Relaxed surfaces of H3NMo3 (P-3m1)

Miller indices refer to the conventional cell with roughly a = 2.9 Å, c = 16.9 Å. A slab's termination, or an adsorbate's site, needn't be the most stable one. Unless it was free, the lattice is the bulk crystal's, which may come from another functional.

A (0001) slab (12 H, 12 Mo and 4 N atoms), relaxed in r2SCAN with the first 14 atoms held:
28
Lattice="2.9166 0 0 0 5.0517 0 0 0 31.3689" pbc="T T F"
Mo 1.458 0.842 12.18
Mo 0 3.368 12.18
H 0 0 13.348
H 1.458 2.526 13.348
Mo 0 1.684 14.481
Mo 1.458 4.21 14.481
H 0 0 15.684
H 1.458 2.526 15.684
Mo 1.458 0.842 16.888
Mo 0 3.368 16.888
H 0 0 18.021
H 1.458 2.526 18.021
Mo 0 1.684 19.189
Mo 1.458 4.21 19.189
H 0 0.082 7.51
N 0 0.021 8.523
N 1.458 2.523 8.656
Mo 0 1.806 9.678
Mo 1.458 4.298 9.742
H 0 0.003 11.051
H 1.458 2.561 11.156
H 0 5.017 20.213
H 1.458 2.523 20.318
Mo 0 3.279 21.627
Mo 1.458 0.72 21.691
N 0 0.003 22.712
N 1.458 2.505 22.846
H 1.458 2.444 23.859

A (0001) slab (6 H, 6 Mo and 2 N atoms), relaxed in r2SCAN with the first 6 atoms held:
14
Lattice="2.9166 0 0 -1.4583 2.5259 0 0 0 30.1105" pbc="T T F"
Mo 1.458 0.842 12.18
H 0 0 13.348
Mo 0 1.684 14.481
H 0 0 15.684
Mo 1.458 0.842 16.888
H 0 0 18.021
H 0 0 7.456
N 0 0 8.474
Mo 0 1.684 9.688
H 0 0 11.044
Mo 0 1.684 19.224
H 0 0 20.213
Mo 1.458 0.842 21.658
N 0 0 22.64
